Relaxed structures from a DFT study of one Zn atom on free-standing monolayer h-BN with a divacancy

They can include metastable forms and reference structures, such as a clean host or a free molecule. Learned potentials proposed many of the starting structures, and made any amorphous part.

A slab (35 B, 35 N and 1 Zn atoms), relaxed in r2SCAN+rVV10:
71
Lattice="14.9964 0 0 -7.4982 12.9873 0 0 0 14" pbc="T T F"
Zn 14.844 0.089 6.918
B 11.903 0.325 6.946
N -0.556 1.894 6.929
N 5.58 12.523 6.914
B 9.384 0.35 6.999
B 1.913 0.423 6.976
B 4.38 0.374 7.013
B 6.88 0.361 7.021
N 1.904 1.842 6.999
N 4.392 1.811 7.03
N 6.89 1.801 7.026
N 9.395 1.793 6.995
N 11.909 1.783 6.95
B 5.648 2.527 7.039
B 8.15 2.515 7.017
B 10.662 2.503 6.981
B 13.169 2.518 6.954
B 0.641 2.6 6.986
B 3.158 2.551 7.033
N -1.86 3.98 6.995
N 0.652 4.026 7.034
N 8.142 3.958 7.027
N 10.643 3.956 6.998
B -0.62 4.71 7.027
B 6.894 4.679 7.048
B 9.396 4.673 7.017
B 11.888 4.687 7.005
N -3.121 6.137 7.023
N 9.384 6.121 7.025
B 8.135 6.834 7.035
B -1.878 6.864 7.038
B 10.627 6.85 7.022
N -4.381 8.301 7.018
N -1.887 8.31 7.04
N 8.127 8.28 7.023
B -3.134 9.025 7.023
B -0.635 9.026 7.05
B 6.869 8.978 7.021
B 9.365 9.008 7.009
N 4.338 10.411 7.018
N 6.856 10.418 6.985
N -5.646 10.473 6.988
N -3.145 10.475 7.014
N -0.641 10.468 7.038
N 1.857 10.455 7.042
B 5.567 11.134 6.97
B 8.089 11.12 6.969
B -4.387 11.192 6.995
B -1.884 11.19 7.022
B 0.616 11.183 7.033
B 3.11 11.17 7.014
N -4.394 12.642 6.991
N -1.88 12.632 7.018
N 0.623 12.623 7.018
N 3.122 12.609 6.984
N 3.144 3.985 7.063
N 5.642 3.966 7.057
B 1.894 4.72 7.064
B 4.394 4.693 7.071
N 4.382 6.129 7.083
N 6.886 6.12 7.053
N -0.627 6.153 7.051
N 1.88 6.151 7.085
B 5.632 6.837 7.066
B 0.623 6.865 7.071
B 3.128 6.853 7.086
N 0.614 8.305 7.069
N 3.112 8.285 7.078
N 5.62 8.273 7.051
B 1.865 9.017 7.065
B 4.359 8.988 7.052

A slab (35 B, 35 N and 1 Zn atoms), relaxed in r2SCAN+rVV10:
71
Lattice="14.9964 0 0 -7.4982 12.9873 0 0 0 14" pbc="T T F"
Zn 14.838 0.09 7.039
B 11.898 0.326 7.026
B 1.907 0.424 6.998
B 4.375 0.376 6.987
B 6.875 0.362 6.995
B 9.379 0.351 7.006
N 1.899 1.843 6.984
N 4.386 1.812 6.975
N 6.885 1.802 6.994
N 9.389 1.795 7.016
N 11.903 1.785 7.037
N -0.562 1.895 7.048
B 5.643 2.528 6.979
B 8.144 2.516 7.005
B 10.656 2.505 7.027
B 13.163 2.519 7.037
B 0.635 2.601 7.003
B 3.153 2.553 6.969
N -1.865 3.982 7.018
N 0.646 4.027 6.976
N 3.139 3.987 6.956
N 5.636 3.967 6.971
N 8.137 3.959 7.003
N 10.638 3.957 7.025
B -0.625 4.712 6.995
B 1.889 4.721 6.96
B 4.388 4.694 6.959
B 6.889 4.68 6.983
B 9.39 4.674 7.012
B 11.882 4.688 7.02
N -3.127 6.139 7.014
N 4.376 6.13 6.953
N 6.88 6.121 6.974
N 9.379 6.122 7.006
N -0.632 6.154 6.989
N 1.875 6.152 6.957
B 5.626 6.838 6.959
B 8.129 6.835 6.987
B -1.883 6.865 7.002
B 0.617 6.866 6.972
B 3.123 6.854 6.952
B 10.621 6.851 7.009
N -4.386 8.302 7.004
N -1.892 8.311 7
N 0.608 8.306 6.975
N 3.107 8.286 6.952
N 5.614 8.274 6.953
N 8.121 8.281 6.98
B -3.14 9.026 7.002
B -0.64 9.027 6.989
B 1.859 9.018 6.966
B 4.353 8.989 6.953
B 6.863 8.979 6.967
B 9.359 9.009 6.993
N 4.333 10.413 6.963
N 6.851 10.42 6.977
N -5.652 10.474 6.996
N -3.15 10.476 6.999
N -0.646 10.469 6.991
N 1.852 10.456 6.976
B 5.562 11.135 6.99
B 8.084 11.122 6.995
B -4.392 11.193 6.997
B -1.889 11.192 6.995
B 0.61 11.184 6.988
B 3.104 11.171 6.98
N 5.575 12.525 7.033
N -4.399 12.643 6.994
N -1.886 12.633 6.992
N 0.618 12.624 6.997
N 3.116 12.61 7.003

A slab (35 B, 35 N and 1 Zn atoms), relaxed in r2SCAN+rVV10:
71
Lattice="14.9964 0 0 -7.4982 12.9873 0 0 0 14" pbc="T T F"
N -0.563 1.896 6.831
Zn 14.837 0.091 6.917
B 1.907 0.425 6.937
N 1.899 1.844 6.925
B 13.163 2.519 6.905
B 0.635 2.602 6.898
N -1.866 3.982 6.949
B 11.898 0.327 7.007
B 4.374 0.376 7.001
B 6.874 0.362 7.045
N 4.386 1.812 7.007
N 6.884 1.802 7.042
N 9.389 1.795 7.025
N 11.904 1.785 6.955
B 5.642 2.528 7.041
B 8.144 2.517 7.041
B 10.656 2.505 6.992
B 3.153 2.553 6.986
N 0.646 4.028 6.965
N 3.139 3.987 7.033
N 10.637 3.958 6.999
B -0.625 4.713 6.978
B 1.888 4.721 7.032
B 9.39 4.675 7.039
B 11.882 4.689 6.99
N -3.127 6.139 7.023
N -0.632 6.154 7.034
B -1.883 6.865 7.039
B 10.621 6.852 7.046
B -3.14 9.027 7.049
N -5.652 10.475 7.031
N -3.151 10.477 7.035
B 8.083 11.123 7.032
B -4.393 11.194 7.011
B -1.89 11.192 7.047
N 5.575 12.526 7.016
N -4.4 12.644 6.977
N -1.886 12.633 7.03
B 9.379 0.352 7.05
N 5.636 3.967 7.073
N 8.137 3.96 7.054
B 4.388 4.694 7.083
B 6.889 4.68 7.084
N 4.376 6.13 7.134
N 6.88 6.122 7.116
N 9.379 6.123 7.06
N 1.874 6.152 7.094
B 5.626 6.839 7.144
B 8.129 6.836 7.096
B 0.617 6.867 7.083
B 3.122 6.854 7.138
N -4.387 8.303 7.052
N -1.892 8.311 7.06
N 0.608 8.306 7.114
N 8.121 8.282 7.102
B -0.641 9.027 7.086
B 1.859 9.018 7.143
B 6.863 8.98 7.126
B 9.359 9.01 7.063
N 4.333 10.414 7.147
N 6.851 10.421 7.096
N -0.647 10.469 7.081
N 1.851 10.457 7.13
B 5.562 11.137 7.091
B 0.61 11.185 7.093
B 3.104 11.173 7.117
N 0.618 12.625 7.066
N 3.117 12.611 7.062
N 3.106 8.286 7.169
N 5.614 8.275 7.163
B 4.353 8.99 7.167

A slab (35 B and 35 N atoms), relaxed in r2SCAN+rVV10:
70
Lattice="14.9964 0 0 -7.4982 12.9873 0 0 0 14" pbc="T T F"
B 1.811 0.132 7.031
B 4.378 0.331 7.041
B 6.872 0.355 7.039
B 9.358 0.375 7.03
B 11.836 0.422 7.006
N 1.812 1.628 7.026
N 4.352 1.769 7.039
N 6.851 1.801 7.042
N 9.336 1.819 7.042
N 11.804 1.844 7.035
N -0.706 1.878 6.962
B 0.601 2.412 7.005
B 3.072 2.43 7.031
B 5.598 2.514 7.04
B 8.091 2.537 7.044
B 13.052 2.527 7.011
B 10.57 2.556 7.043
N 0.611 3.899 7.011
N 3.099 3.901 7.025
N -1.896 3.975 7.02
N 5.605 3.961 7.038
N 8.098 3.983 7.047
N 10.592 3.994 7.045
B 1.863 4.638 7.017
B -0.625 4.654 7.016
B 4.351 4.666 7.029
B 6.852 4.703 7.042
B 9.347 4.713 7.046
B 11.853 4.697 7.035
N -3.121 6.135 7.038
N -0.608 6.104 7.022
N 1.886 6.099 7.016
N 4.381 6.13 7.024
N 6.871 6.154 7.039
N 9.364 6.155 7.045
B -1.855 6.832 7.031
B 0.644 6.83 7.019
B 3.136 6.848 7.018
B 5.634 6.888 7.029
B 8.12 6.884 7.042
B 10.628 6.859 7.043
N -4.351 8.298 7.043
N -1.841 8.274 7.033
N 0.658 8.279 7.02
N 3.16 8.305 7.014
N 8.143 8.336 7.04
N 5.67 8.354 7.023
B -3.087 8.993 7.04
B -0.591 9 7.028
B 1.906 9.016 7.016
B 9.401 9.032 7.043
B 4.413 9.056 7.014
B 6.931 9.114 7.031
N -3.069 10.431 7.042
N -0.587 10.445 7.031
N -5.567 10.471 7.042
N 1.909 10.463 7.017
N 4.429 10.51 7.006
N 6.995 10.605 7.025
B -4.301 11.142 7.042
B -1.833 11.165 7.038
B 0.655 11.179 7.026
B 3.156 11.203 7.011
B 5.71 11.263 7
B 8.29 11.354 7.031
N -4.353 12.574 7.04
N -1.863 12.608 7.04
N 0.626 12.624 7.033
N 3.109 12.643 7.014
N 5.52 12.661 6.953
